Relaxed crystal structures

Ag5CrCl8 (Cmmm), relaxed in r2SCAN+U:
{"group": "Cmmm", "cell": {"a": 7.764, "b": 10.769, "c": 7.907}, "sites": [["Ag", "2a", 0, 0, 0], ["Ag", "8m", 0.25, 0.25, 0.2393], ["Cr", "2d", 0, 0, 0.5], ["Cl", "4i", 0, 0.2499, 0], ["Cl", "4j", 0, 0.2211, 0.5], ["Cl", "8o", 0.2178, 0, 0.2892]]}

Rb2InCrCl6 (Fm-3m), relaxed in r2SCAN+U:
{"group": "Fm-3m", "cell": {"a": 10.519}, "sites": [["Rb", "8c", 0.25, 0.25, 0.25], ["In", "4b", 0.5, 0.5, 0.5], ["Cr", "4a", 0, 0, 0], ["Cl", "24e", 0.2266, 0, 0]]}

Cs4InCrCl8 (I4/mmm), relaxed in r2SCAN+U:
{"group": "I4/mmm", "cell": {"a": 7.408, "c": 27.486}, "sites": [["Cs", "8g", 0, 0.5, 0.0893], ["In", "2b", 0, 0, 0.5], ["Cr", "2a", 0, 0, 0], ["Cl", "8h", 0.2282, 0.2282, 0], ["Cl", "4e", 0, 0, 0.0875], ["Cl", "4e", 0, 0, 0.3926]]}

Cs4InCrCl8 (Cmmm), relaxed in r2SCAN+U:
{"group": "Cmmm", "cell": {"a": 17.362, "b": 7.439, "c": 7.514}, "sites": [["Cs", "4g", 0.3563, 0, 0], ["Cs", "4h", 0.1379, 0, 0.5], ["In", "2c", 0.5, 0, 0.5], ["Cr", "2a", 0, 0, 0], ["Cl", "8n", 0, 0.2289, 0.2232], ["Cl", "4g", 0.1394, 0, 0], ["Cl", "4h", 0.3312, 0, 0.5]]}

Rb2CuCrCl6 (Fm-3m), relaxed in r2SCAN+U:
{"group": "Fm-3m", "cell": {"a": 9.807}, "sites": [["Rb", "8c", 0.25, 0.25, 0.25], ["Cu", "4b", 0.5, 0.5, 0.5], ["Cr", "4a", 0, 0, 0], ["Cl", "24e", 0.2448, 0, 0]]}

CsIn2CrCl6 (Cm), relaxed in r2SCAN+U:
{"group": "Cm", "cell": {"a": 12.584, "b": 7.328, "c": 7.748, "beta": 122.42}, "sites": [["Cs", "2a", 0, 0, 0], ["In", "2a", 0.2454, 0, 0.7448], ["In", "2a", 0.471, 0, 0.3924], ["Cr", "2a", 0.7547, 0, 0.2724], ["Cl", "2a", 0.5299, 0, 0.0566], ["Cl", "2a", 0.9768, 0, 0.4917], ["Cl", "4b", 0.2397, 0.2717, 0.4756], ["Cl", "4b", 0.2689, 0.2676, 0.0699]]}

Rb2InCrCl6 (P21/c), relaxed in r2SCAN+U:
{"group": "P2_1/n", "cell": {"a": 7.364, "b": 7.508, "c": 10.557, "beta": 89.7}, "sites": [["Rb", "4e", 0.5122, 0.9528, 0.2513], ["In", "2d", 0, 0, 0.5], ["Cr", "2a", 0, 0, 0], ["Cl", "4e", 0.0552, 0.006, 0.2222], ["Cl", "4e", 0.7386, 0.1827, 0.0297], ["Cl", "4e", 0.1815, 0.2604, 0.9718]]}

Cs2CrSnCl6 (I4/mmm), relaxed in r2SCAN+U:
{"group": "I4/mmm", "cell": {"a": 7.409, "c": 11.011}, "sites": [["Cs", "4d", 0, 0.5, 0.25], ["Sn", "2b", 0, 0, 0.5], ["Cr", "2a", 0, 0, 0], ["Cl", "8h", 0.2319, 0.2319, 0], ["Cl", "4e", 0, 0, 0.2486]]}

CsCrSnCl6 (F-43m), relaxed in r2SCAN+U:
{"group": "F-43m", "cell": {"a": 10.303}, "sites": [["Cs", "4c", 0.25, 0.25, 0.25], ["Sn", "4b", 0.5, 0.5, 0.5], ["Cr", "4a", 0, 0, 0], ["Cl", "24f", 0.2314, 0, 0]]}

Fr4InCrCl8 (Cmmm), relaxed in r2SCAN+U:
{"group": "Cmmm", "cell": {"a": 17.724, "b": 7.5, "c": 7.586}, "sites": [["Fr", "4g", 0.3557, 0, 0], ["Fr", "4h", 0.1387, 0, 0.5], ["In", "2c", 0.5, 0, 0.5], ["Cr", "2a", 0, 0, 0], ["Cl", "8n", 0, 0.2269, 0.2208], ["Cl", "4g", 0.1363, 0, 0], ["Cl", "4h", 0.3332, 0, 0.5]]}
